Relaxed point defects in Sc3Ga5O12 (P-1)

Each is one defect in a periodic cell, named by the atoms that it adds and removes. Nearby atoms may have rearranged, and its site needn't be the most stable one. Unless it was free, the lattice is the bulk crystal's, which may come from another functional.

Ga in place of one O atom (Ga31O71Sc18, charge -3), loosely relaxed in r2SCAN:
120
Lattice="-5.6465 1.9553 8.1173 -6.8681 5.2445 -8.0703 -10.9139 -7.2754 -0.0021" pbc="T T T"
O -6.095 4.51 -6.99
Ga -12.897 -0.044 -6.499
Ga -10.94 2.599 -6.467
O -14.663 -1.033 -5.906
Sc -16.12 0.649 -5.816
Ga -18.163 -2.099 -5.696
O -9.311 2.418 -5.616
O -11.986 3.356 -5.1
O -17.665 -0.479 -4.982
O -9.847 -0.424 -4.665
O -12.554 0.475 -4.686
Sc -13.651 2.214 -4.493
Ga -14.595 -2.149 -4.429
Sc -5.736 2.29 -4.387
O -7.086 3.968 -4.29
O -15.563 1.232 -3.984
Ga -18.821 0.163 -3.677
O -7.53 1.32 -3.716
Sc -8.926 2.995 -3.684
O -13.044 -2.469 -3.5
Ga -11.144 0.271 -3.533
O -9.9 4.778 -3.515
O -15.757 -1.493 -3.159
O -10.374 1.839 -2.841
O -5.348 2.836 -2.451
Sc -9.549 -2.651 -2.377
Ga -7.449 0.051 -2.374
Ga -15.084 0.158 -2.37
Sc -17.259 -2.649 -2.344
O -18.725 -1.035 -2.25
O -11.054 -0.98 -2.137
Ga -13.674 2.06 -1.898
O -11.361 -3.654 -1.763
O -8.226 3.635 -1.715
Ga -9.502 5.295 -1.684
Ga -14.667 -4.816 -1.647
Ga -12.66 -2.084 -1.618
O -21.433 -0.307 -1.629
O -5.806 -0.251 -1.612
Ga -11.518 2.524 -1.481
O -16.487 0.728 -1.183
O -14.091 -0.925 -1.087
O -8.565 0.682 -1.038
O -13.959 -3.343 -0.881
O -10.916 4.232 -0.878
O -9.104 -2.138 -0.456
Ga -15.745 2.344 -0.484
Ga -11.299 -4.91 -0.406
O -16.801 -2.113 -0.445
Ga -8.174 2.369 -0.358
O -13.796 5.121 -0.352
Sc -17.887 -0.381 -0.301
Sc -2.357 -0.387 -0.294
Sc -10.155 -0.414 -0.197
O -19.262 1.344 -0.216
O -3.659 1.321 -0.18
O -11.267 1.328 0.009
Ga -15.065 -2.258 0.205
O -19.76 -1.431 0.194
O -4.182 -1.4 0.21
O -9.652 -5.206 0.322
Ga -7.477 -2.409 0.312
O -11.957 -1.451 0.258
Sc -21.078 0.295 0.298
Sc -5.466 0.315 0.326
Sc -13.285 0.369 0.338
O -6.53 2.064 0.409
Ga -12.158 4.793 0.392
O -17.088 2.972 0.854
O -12.341 -4.331 1.026
O -14.696 1.702 0.963
O -9.258 2.981 1.031
O -7.019 -0.797 1.116
O -14.711 -0.874 1.4
O -7.377 -3.699 1.615
O -17.561 0.232 1.618
O -2.023 0.253 1.623
Ga -8.78 4.673 1.633
Ga -13.914 -5.311 1.693
O -15.122 -3.653 1.668
Ga -11.881 -2.634 1.655
O -9.753 0.206 1.718
Ga -10.756 1.887 1.779
O -12.079 3.569 1.79
O -12.482 0.975 2.327
O -4.72 0.979 2.263
Sc -6.054 2.729 2.267
O -18.054 -2.831 2.423
O -10.213 -2.794 2.354
Ga -8.117 -0.071 2.431
Ga -15.917 0.043 2.433
Sc -13.942 2.581 2.52
O -20.735 -1.871 2.982
O -12.856 -1.93 3.055
O -7.579 1.555 3.135
O -13.546 -4.787 3.527
Sc -14.525 -2.959 3.646
O -10.373 2.472 3.562
Ga -12.418 -0.247 3.695
Ga -4.627 -0.238 3.678
O -15.902 -1.287 3.833
O -8.03 -1.292 3.797
O -16.33 -3.994 4.267
Sc -9.875 -2.3 4.345
Sc -17.692 -2.277 4.357
Ga -8.784 2.149 4.411
O -10.826 -0.453 4.517
O -13.586 0.388 5
O -5.794 0.375 4.988
O -11.469 -3.424 5.074
O -8.31 3.796 5.11
O -14.146 -2.451 5.623
Ga -5.283 2.035 5.65
Sc -7.423 -0.709 5.784
O -8.764 1.014 5.866
O -9.388 -1.529 6.318
Ga -12.502 -2.707 6.427
Ga -10.508 0.016 6.372
O -17.366 -4.596 6.956
O -12.025 -1.026 7.066

Ga in place of one O atom (Ga31O71Sc18, charge +2, atomic moments summing to 0.8 μB), loosely relaxed in r2SCAN:
120
Lattice="-5.6465 1.9553 8.1173 -6.8681 5.2445 -8.0703 -10.9139 -7.2754 -0.0021" pbc="T T T"
O -6.14 4.586 -6.903
Ga -10.967 2.591 -6.457
Ga -12.957 -0.124 -6.378
O -14.685 -1.047 -5.862
Sc -16.013 0.701 -5.833
Ga -18.192 -2.086 -5.605
O -9.334 2.413 -5.637
O -15.128 -3.852 -5.087
O -12.052 3.297 -5.13
O -17.511 -0.469 -5.026
O -12.618 0.357 -4.545
Ga -14.62 -2.193 -4.392
Sc -5.776 2.25 -4.354
Sc -13.555 2.148 -4.304
O -7.174 3.956 -4.219
Ga -18.42 0.413 -3.761
O -15.424 1.242 -3.778
O -7.601 1.271 -3.784
Ga -11.028 0.055 -3.686
Sc -8.983 2.905 -3.685
O -13.043 -2.506 -3.51
O -10.048 4.731 -3.549
O -15.819 -1.612 -3.1
O -10.505 1.698 -3.033
O -2.702 1.821 -2.953
Ga -20.445 -0.941 -2.899
O -18.661 -0.889 -2.367
Ga -15.264 0.006 -2.384
Ga -7.444 0.019 -2.415
O -13.155 2.744 -2.383
O -5.408 2.786 -2.395
Sc -17.357 -2.751 -2.292
Sc -9.521 -2.719 -2.272
O -10.925 -1.069 -2.211
O -11.403 -3.662 -1.701
Ga -12.658 -1.996 -1.677
O -16.087 3.581 -1.693
Ga -14.67 -4.735 -1.611
O -13.637 -0.316 -1.606
O -5.807 -0.26 -1.621
O -21.552 -0.247 -1.644
Ga -11.491 2.464 -1.642
O -8.35 3.577 -1.647
O -16.435 0.643 -1.088
O -8.58 0.668 -1.09
O -11.777 -6.526 -1.048
O -6.314 -2.992 -0.96
O -14.134 -3.081 -0.939
Ga -9.998 4.254 -0.705
O -16.928 -2.193 -0.382
O -9.086 -2.143 -0.366
Ga -16.014 2.292 -0.352
Ga -11.3 -4.888 -0.315
Sc -17.986 -0.455 -0.261
Sc -10.165 -0.411 -0.268
Ga -8.086 2.259 -0.33
O -13.76 5.093 -0.349
Sc -2.362 -0.41 -0.225
O -19.276 1.288 -0.165
O -3.646 1.372 -0.152
O -11.466 1.318 -0.141
O -19.843 -1.547 0.223
O -12.006 -1.45 0.208
O -4.195 -1.432 0.209
Sc -13.317 0.303 0.314
Sc -5.462 0.328 0.299
O -9.622 -5.166 0.367
Ga -15.277 -2.479 0.394
Ga -7.429 -2.371 0.39
Sc -21.13 0.263 0.352
O -14.383 2.029 0.444
Ga -12.121 4.865 0.448
O -6.493 2.085 0.477
O -9.357 3.075 0.867
O -17.142 2.892 0.999
O -12.415 -4.304 1.065
O -14.851 -0.843 1.142
O -7.024 -0.726 1.141
Ga -11.918 -2.602 1.644
O -17.643 0.13 1.647
O -9.783 0.269 1.633
Ga -13.922 -5.356 1.71
O -7.313 -3.651 1.736
O -2.047 0.255 1.702
Ga -10.862 1.88 1.742
O -15.106 -3.718 1.811
O -12.079 3.549 1.796
Ga -8.736 4.666 1.773
O -12.55 0.921 2.279
O -4.715 0.971 2.296
Sc -13.951 2.605 2.349
Ga -16.003 -0.179 2.432
Ga -8.174 -0.077 2.445
Sc -6.093 2.642 2.393
O -18.022 -2.873 2.489
O -10.295 -2.865 2.471
O -12.944 -1.92 3.026
O -15.478 1.438 3.141
O -7.662 1.548 3.17
O -10.391 2.459 3.518
Ga -4.807 -0.305 3.628
O -13.41 -4.923 3.738
Ga -12.447 -0.254 3.715
Sc -14.516 -3.009 3.782
O -7.995 -1.318 3.822
O -15.858 -1.382 3.858
O -16.332 -4.031 4.332
Sc -9.822 -2.195 4.354
Sc -17.706 -2.322 4.453
Ga -8.867 2.122 4.475
O -10.827 -0.44 4.558
O -13.629 0.354 5.008
O -5.842 0.379 5.005
O -11.358 -3.281 5.189
O -14.111 -2.514 5.7
Ga -5.48 2.039 5.724
Sc -7.358 -0.772 5.846
O -8.744 0.947 5.908
Ga -10.476 0.003 6.414
Ga -12.492 -2.701 6.538

Ga in place of one O atom (Ga31O71Sc18, charge +4, atomic moments summing to 0.6 μB), loosely relaxed in r2SCAN:
120
Lattice="-5.6465 1.9553 8.1173 -6.8681 5.2445 -8.0703 -10.9139 -7.2754 -0.0021" pbc="T T T"
O -6.086 4.514 -6.951
Ga -10.858 2.686 -6.516
Ga -12.923 -0.031 -6.429
O -14.203 1.576 -6.285
Ga -18.169 -2.088 -5.671
O -9.247 2.451 -5.695
O -14.646 -0.985 -5.64
O -11.844 3.444 -5.133
O -17.601 -0.476 -4.929
O -12.489 0.489 -4.504
Sc -13.407 2.475 -4.489
Ga -14.796 -2.455 -4.443
Sc -5.787 2.155 -4.349
O -7.079 3.946 -4.291
O -7.609 1.263 -3.807
Sc -8.944 2.983 -3.748
Ga -13.949 -0.272 -3.575
Ga -18.786 0.154 -3.631
Ga -10.822 0.18 -3.638
O -13.144 -2.238 -3.538
O -9.86 4.786 -3.514
O -15.753 -1.505 -3.116
O -2.689 1.908 -3.014
O -10.447 1.836 -2.943
O -13.16 2.751 -2.489
O -5.351 2.861 -2.458
Sc -17.425 -2.757 -2.387
Ga -7.431 0.04 -2.414
Sc -9.504 -2.706 -2.321
O -18.733 -1.032 -2.196
O -10.931 -1.02 -2.227
O -11.423 -3.645 -1.786
O -8.262 3.613 -1.721
Ga -9.557 5.271 -1.694
Ga -14.656 -4.714 -1.631
Ga -12.549 -2.062 -1.593
O -13.676 -0.35 -1.643
O -21.467 -0.318 -1.612
O -5.805 -0.234 -1.621
Ga -11.536 2.556 -1.622
Ga -15.498 -0.719 -1.399
O -16.539 0.739 -1.101
O -8.568 0.675 -1.094
O -14.158 -3 -0.98
O -6.302 -3.009 -0.957
O -11.024 4.212 -0.955
O -16.687 -1.974 -0.535
Ga -11.329 -4.892 -0.394
O -9.096 -2.169 -0.391
Ga -15.975 2.339 -0.362
Ga -8.156 2.325 -0.379
O -13.784 5.092 -0.381
Sc -10.108 -0.403 -0.266
Sc -2.338 -0.361 -0.306
Sc -18.103 -0.367 -0.235
O -11.424 1.348 -0.202
O -3.624 1.415 -0.184
O -19.319 1.361 -0.105
O -19.833 -1.461 0.211
O -11.979 -1.449 0.213
O -4.176 -1.38 0.155
Sc -21.167 0.273 0.263
Sc -5.475 0.368 0.308
O -9.677 -5.168 0.39
Ga -7.445 -2.399 0.372
Sc -13.174 0.369 0.36
O -14.341 2.016 0.4
O -6.513 2.129 0.418
Ga -12.147 4.815 0.408
Ga -15.202 -2.554 0.505
O -12.426 -4.256 0.965
O -14.878 -0.762 0.96
O -9.295 2.912 0.965
O -17.086 2.968 1.013
O -7.013 -0.785 1.182
O -2.009 0.247 1.625
Ga -8.777 4.562 1.588
Ga -13.883 -5.359 1.73
Ga -11.874 -2.623 1.675
O -17.63 0.229 1.657
O -9.839 0.187 1.66
Ga -10.771 1.898 1.732
O -15.152 -3.727 1.832
O -12.033 3.538 1.754
Sc -9.263 -4.61 2.219
O -12.523 0.949 2.249
O -4.704 1.004 2.241
Sc -13.903 2.651 2.306
O -18.039 -2.826 2.384
Ga -15.971 -0.11 2.382
Ga -8.205 -0.1 2.441
Sc -6.139 2.626 2.366
O -10.245 -2.884 2.518
O -9.881 5.21 2.922
O -12.979 -1.869 2.958
O -15.426 1.496 3.117
O -7.671 1.515 3.157
O -13.501 -4.834 3.555
O -10.423 2.378 3.568
Ga -12.491 -0.224 3.686
Ga -4.549 -0.133 3.679
Sc -14.487 -3.072 3.793
O -8.08 -1.395 3.813
O -15.854 -1.327 3.785
O -16.379 -3.967 4.314
Sc -17.684 -2.277 4.321
Sc -9.989 -2.166 4.423
Ga -8.834 2.168 4.452
O -10.907 -0.457 4.588
O -5.803 0.404 4.94
O -13.646 0.388 4.99
O -11.45 -3.423 5.143
O -14.14 -2.503 5.715
Ga -5.326 2.036 5.674
Sc -7.343 -0.72 5.796
O -8.74 0.961 5.859
O -9.225 -1.651 6.348
Ga -10.475 0.051 6.428
Ga -12.494 -2.704 6.498
O -17.357 -4.58 6.992

Ga in place of one O atom (Ga31O71Sc18, charge -2, atomic moments summing to 0.7 μB), loosely relaxed in r2SCAN:
120
Lattice="-5.6465 1.9553 8.1173 -6.8681 5.2445 -8.0703 -10.9139 -7.2754 -0.0021" pbc="T T T"
O -6.103 4.5 -7.001
Ga -12.94 -0.072 -6.438
Ga -10.941 2.626 -6.439
O -14.678 -1.034 -5.88
Sc -16.129 0.638 -5.791
Ga -18.158 -2.108 -5.696
O -9.299 2.447 -5.63
O -15.086 -3.824 -5.123
O -11.987 3.366 -5.076
O -17.661 -0.49 -4.97
O -9.854 -0.413 -4.845
O -12.58 0.458 -4.619
Sc -13.653 2.229 -4.508
Ga -14.591 -2.156 -4.402
Sc -5.73 2.286 -4.386
O -7.072 3.967 -4.287
O -15.534 1.237 -3.955
O -7.534 1.307 -3.756
Ga -18.816 0.151 -3.665
Sc -8.899 2.998 -3.694
Ga -11.076 0.232 -3.593
O -13.028 -2.484 -3.498
O -9.885 4.776 -3.518
O -15.751 -1.48 -3.137
O -10.345 1.803 -2.889
Ga -7.458 0.059 -2.393
O -5.353 2.828 -2.445
Sc -17.251 -2.651 -2.338
Sc -9.537 -2.686 -2.339
Ga -15.105 0.171 -2.329
O -18.718 -1.035 -2.233
O -11.01 -0.994 -2.177
Ga -13.668 2.085 -1.911
O -11.359 -3.665 -1.747
O -8.22 3.633 -1.718
Ga -9.497 5.287 -1.683
Ga -14.673 -4.815 -1.634
Ga -12.645 -2.096 -1.627
O -21.425 -0.313 -1.617
O -5.824 -0.261 -1.614
Ga -11.472 2.503 -1.535
O -14.063 -0.922 -1.107
O -16.498 0.738 -1.127
O -8.558 0.695 -1.044
O -13.963 -3.337 -0.875
O -10.908 4.211 -0.9
Ga -11.3 -4.92 -0.385
O -16.796 -2.113 -0.435
O -9.1 -2.142 -0.433
Ga -15.932 2.379 -0.433
Ga -8.163 2.378 -0.354
O -13.789 5.097 -0.392
Sc -17.912 -0.41 -0.273
Sc -2.355 -0.399 -0.28
Sc -10.138 -0.404 -0.217
O -19.258 1.338 -0.186
O -3.654 1.315 -0.174
O -11.278 1.333 -0.015
Ga -15.06 -2.245 0.214
O -19.768 -1.442 0.205
O -11.944 -1.449 0.243
O -4.189 -1.411 0.214
O -9.649 -5.205 0.343
Ga -7.469 -2.411 0.325
Sc -21.084 0.287 0.311
Sc -5.471 0.319 0.32
Sc -13.262 0.355 0.321
O -6.523 2.069 0.416
Ga -12.148 4.786 0.365
O -14.456 2.001 0.644
O -12.344 -4.328 1.035
O -17.111 2.957 0.952
O -9.252 2.979 1.035
O -7.014 -0.798 1.125
O -14.774 -0.75 1.324
O -7.375 -3.695 1.644
O -2.018 0.25 1.624
Ga -8.78 4.669 1.648
Ga -13.91 -5.309 1.691
O -15.113 -3.619 1.683
Ga -11.884 -2.628 1.654
O -17.617 0.201 1.655
O -9.763 0.209 1.705
Ga -10.76 1.896 1.762
O -12.051 3.58 1.778
O -12.511 0.973 2.299
O -4.711 0.988 2.257
Sc -6.05 2.731 2.272
O -18.051 -2.832 2.438
O -10.229 -2.807 2.38
Ga -8.124 -0.063 2.421
Sc -13.923 2.618 2.44
Ga -15.996 -0.053 2.483
O -12.908 -1.906 3.013
O -7.581 1.551 3.145
O -13.54 -4.809 3.534
O -10.389 2.455 3.557
Sc -14.511 -3.002 3.683
Ga -12.449 -0.236 3.687
Ga -4.603 -0.22 3.674
O -8.043 -1.286 3.796
O -15.892 -1.324 3.856
O -16.327 -4.009 4.279
Sc -9.882 -2.301 4.347
Sc -17.7 -2.312 4.383
Ga -8.802 2.15 4.404
O -10.863 -0.476 4.529
O -13.63 0.4 4.985
O -5.777 0.38 4.981
O -11.466 -3.431 5.086
O -8.323 3.785 5.121
O -14.137 -2.476 5.647
Sc -7.427 -0.639 5.736
Ga -5.276 2.031 5.669
O -8.789 1.011 5.867
O -9.38 -1.54 6.346
Ga -12.499 -2.728 6.45
Ga -10.524 0.017 6.373
O -17.367 -4.603 6.967
O -12.016 -1.045 7.087
